Relaxed surfaces of AlSbSi2Te6As8 (R3)

Miller indices refer to the conventional cell with roughly a = 7.1 Å, c = 36.8 Å. A slab's termination, or an adsorbate's site, needn't be the most stable one. Unless it was free, the lattice is the bulk crystal's, which may come from another functional.

A (0001) slab (1 Al, 8 As, 1 Sb, 2 Si and 6 Te atoms), relaxed in r2SCAN+rVV10 with the first 4 atoms held:
18
Lattice="7.0777 0 0 -3.5388 6.1294 0 0 0 23.0871" pbc="T T F"
Si 0 0 10.137
Te 4.664 0.177 10.845
Te 1.361 2.002 10.845
Te 4.592 3.95 10.845
Te 2.421 0.177 7.149
Te 5.714 2.008 7.149
Te 2.481 3.944 7.149
Si 0 0 7.848
Al 3.539 2.043 8.997
Sb 0 4.086 8.994
As 0 0 14.563
As -1.751 3.044 14.587
As 1.779 3.091 14.587
As -0.028 6.124 14.587
As 1.75 1.04 15.954
As 5.302 0.996 15.954
As 0 4.086 15.975
As 3.564 4.094 15.954

A (1 0 -1 10) slab (4 Al, 32 As, 4 Sb, 8 Si and 24 Te atoms), relaxed in r2SCAN+rVV10 with the first 30 atoms held:
72
Lattice="7.0777 0 0 0 23.9196 0 0 0 29.1804" pbc="T T F"
Al 0 3.489 11.888
Si 3.539 5.829 11.974
Te 6.018 0.895 12.479
Te 4.592 8.059 12.502
As 5.274 18.382 12.873
As 1.746 18.468 12.925
As 5.323 15.921 12.964
As 1.813 16.007 13.017
Te 2.182 2.556 13.49
Te 1.361 9.723 13.515
Si 3.539 4.638 13.929
Sb 0 6.98 14.012
Te 5.955 4.124 14.444
As 0 21.066 14.447
Te 4.664 11.281 14.463
As 3.597 21.034 14.487
As 3.539 18.571 14.617
As 7.019 18.603 14.597
Al 3.539 8.724 15.075
Si 0 11.064 15.161
Te 2.479 6.131 15.666
Te 1.053 13.294 15.689
As 1.735 23.618 16.06
As 5.285 23.703 16.112
As 1.784 21.156 16.151
As 5.352 21.242 16.204
Te 5.721 7.792 16.677
Te 4.9 14.958 16.702
Si 0 9.873 17.117
Sb 3.539 12.215 17.199
Te 1.582 23.036 7.288
Te 4.867 1.001 8.004
As 4.338 10.273 8.387
As 0.975 11.099 8.668
Si 0.166 0.566 8.773
Al 3.552 22.843 9.087
Te 1.104 2.85 9.366
As 1.675 13.324 9.596
As 5.368 13.038 9.802
As 2.775 10.169 10.046
As 6.049 10.683 10.117
Te 5.511 21.306 10.085
Te 4.89 4.473 10.333
Si 6.938 23.28 10.696
Sb 3.548 1.828 10.899
Te 1.119 6.07 11.288
As 3.544 15.656 11.27
As 0.047 15.91 11.294
As 3.455 13.112 11.368
As 0.063 13.473 11.439
Te 2.234 22.79 11.433
As 3.475 2.228 17.634
Te 2.408 9.328 17.639
As 0.08 2.604 17.704
As 7.072 0.061 17.794
Te 1.117 16.538 17.771
As 3.491 23.711 17.793
Al 0.002 13.887 18.229
Si 3.616 16.358 18.376
Te 4.706 18.507 18.701
As 4.57 5.025 18.928
Te 5.998 11.361 18.856
As 0.747 5.579 18.967
As 5.246 2.672 19.271
As 1.859 2.406 19.474
Te 2.225 13 19.806
Si 3.492 15.144 20.318
Sb 0.031 17.297 20.308
As 2.542 4.655 20.357
As 6.281 5.467 20.644
Te 5.993 14.701 20.787
Te 2.387 16.414 22.077

A (01-18) slab (3 Al, 24 As, 3 Sb, 6 Si and 18 Te atoms), relaxed in r2SCAN+rVV10 with the first 18 atoms held:
54
Lattice="7.0777 0 0 0 20.5394 0 0 0 27.1871" pbc="T T F"
Te 5.955 16.731 11.963
Al 0 19.343 12.305
As 5.352 7.818 12.412
As 1.784 7.898 12.351
Te 1.053 1.442 12.623
Si 3.539 17.022 12.629
As 3.597 9.492 12.845
As 0 9.518 12.889
Te 2.479 14.861 13.386
Te 4.9 20.431 13.803
As 0 5.392 14.216
As 3.481 5.4 14.253
Si 3.539 18.409 14.452
Te 5.721 13.313 14.564
As 5.285 7.006 14.737
As 1.735 7.086 14.676
Sb 0 16.091 14.78
Te 1.125 18.979 14.908
Te 5.498 2.667 7.259
Te 2.212 0.855 8.182
As 2.198 12.861 8.704
As 5.74 12.912 8.677
Si 6.909 1.376 8.891
Al 3.523 3.041 9.026
Te 5.968 19.709 9.719
As 3.925 14.115 9.814
Te 1.563 4.673 9.865
As 0.413 14.083 9.863
As 3.524 10.203 10.476
As 7.024 10.192 10.508
Si 0.136 2.772 10.68
As 5.184 11.969 10.916
Te 2.169 18.186 10.864
As 1.635 11.924 10.962
Sb 3.53 0.342 11.145
Te 4.835 3.328 11.355
As 5.3 2.995 15.833
Te 2.422 11.853 15.801
As 1.741 2.94 15.951
Al 3.54 14.535 15.97
Te 4.623 17.11 16.33
Si 7.001 12.103 16.38
As 7.061 4.557 16.548
As 3.522 4.528 16.58
Te 5.91 9.999 16.929
As 3.446 0.023 17.407
Te 1.322 15.598 17.453
As 6.955 0.039 17.811
As 5.177 1.601 17.898
As 1.703 1.517 17.986
Si 0.049 13.521 18.182
Sb 3.508 11.378 18.406
Te 4.626 14.009 18.603
Te 1.152 12.441 20.066

A (10-17) slab (6 Al, 48 As, 6 Sb, 12 Si and 36 Te atoms), relaxed in r2SCAN+rVV10 with the first 40 atoms held:
108
Lattice="14.1553 0 0 -3.5388 18.9539 0 0 0 26.3756" pbc="T T F"
Sb 0 1.994 11.191
Sb 7.078 1.994 11.191
Te 1.361 4.781 11.162
Te 8.438 4.781 11.162
As -1.755 10.984 11.662
As 5.323 10.984 11.662
As 1.813 11.06 11.728
As 8.891 11.06 11.728
As -1.804 13.425 11.986
As 5.274 13.425 11.986
As 1.746 13.501 12.052
As 8.824 13.501 12.052
Te 4.664 6.158 12.36
Te 11.741 6.158 12.36
Al 3.539 3.535 12.533
Al 10.616 3.535 12.533
Te 2.479 0.879 12.679
Te 9.557 0.879 12.679
Si 0 5.827 13.011
Si 7.078 5.827 13.011
As 3.539 13.318 13.737
As 10.616 13.318 13.737
As -0.058 13.353 13.722
As 7.019 13.353 13.722
Te 1.053 7.937 13.906
Te 8.131 7.937 13.906
Te 5.721 2.347 13.955
Te 12.799 2.347 13.955
As 0 15.807 13.989
As 3.597 15.769 14.023
As 7.078 15.807 13.989
As 10.675 15.769 14.023
Si 0 4.324 14.739
Si 7.078 4.324 14.739
Te 2.416 3.731 15.159
Te 9.494 3.731 15.159
Sb 3.539 6.619 15.213
Sb 10.616 6.619 15.213
Te 4.9 9.406 15.185
Te 11.977 9.406 15.185
Te 4.827 0.412 7.035
Te 8.334 18.862 7.107
Sb 0.708 16.625 7.205
Te 3.327 15.86 7.475
As 4.692 6.344 7.733
As 2.43 6.277 7.777
As 9.51 6.258 7.791
As 11.773 6.309 7.788
As 1.801 8.648 8.041
As 8.884 8.634 8.045
As 5.235 8.723 8.094
As 12.31 8.695 8.106
Te 8.254 1.243 8.318
Te 1.057 1.6 8.275
Te -2.754 15.995 8.276
Al 10.285 18.29 8.717
Si 3.468 1.26 8.941
Si 10.698 1.045 8.993
Al 4.052 17.721 9.116
As 0.006 8.497 9.747
As 7.078 8.495 9.743
As 3.49 8.812 9.794
As 10.566 8.807 9.804
Te 11.676 3.218 9.88
Te 4.577 3.314 9.881
Te -0.495 16.329 9.898
As 0.051 10.999 9.978
As 7.126 10.997 9.978
As 3.542 11.253 9.984
As 10.618 11.251 9.977
Te 6.01 16.451 10.282
Si 0.069 18.753 10.705
Si 7.127 18.589 10.805
Te 2.405 17.982 11.272
Te 9.565 18.085 11.292
As 1.781 15.581 15.693
As 8.856 15.579 15.695
As -1.728 15.876 15.761
As 5.346 15.932 15.765
As 1.756 18.029 15.91
As 8.829 18.023 15.909
As -1.802 18.376 16.014
As 5.27 18.461 16.002
Te 1.1 10.822 16.16
Al -0.038 8.151 16.446
Te 8.257 10.718 16.352
Te 13.109 5.496 16.71
Te 6.087 5.573 16.702
Al 7.464 8.155 16.788
Si 3.534 10.982 16.944
Si 10.577 10.289 17.126
Te 4.568 13.073 17.343
As 7.109 18.19 17.645
Te 11.65 12.53 17.693
As 0.047 18.171 17.655
As 3.452 18.178 17.66
As 10.519 18.165 17.663
Te 2.279 7.196 17.837
Si 4.132 8.941 17.757
As 13.508 1.601 17.937
As 4.151 1.601 17.988
As 6.41 1.605 17.956
As 11.249 1.61 17.982
Te 9.598 6.952 18
Sb -0.164 11.404 18.661
Te -1.015 8.71 19.031
Te 6.089 8.417 19.108
Si 10.528 9.123 19.149
